Relaxed structures: Im-3m Mo(100) on Fm-3m HfN(100)

1 cell of Mo(100) on 1 of HfN(100), with [010] along [011]; the film is strained by +1.4% and +1.4% in the plane and −0.8% along its normal. The learned potential PET-MAD placed the film on the substrate, for up to three pairs of terminations. DFT then relaxed up to 6 Å on each side of the interface, with the rest of the substrate held and the rest of the film rigid, and the same atoms of each slab alone.

The strained slab of Im-3m Mo(100) alone (Mo8), relaxed in r2SCAN+rVV10:
8
Lattice="3.192 0 0 0 3.192 0 0 0 24" pbc="T T F"
Mo 1.598 1.605 6.734
Mo 3.19 0.007 8.08
Mo 1.593 1.603 9.7
Mo 3.188 0.007 11.205
Mo 1.592 1.603 12.793
Mo 3.19 0.008 14.309
Mo 1.595 1.604 15.957
Mo 0.005 0.013 17.276
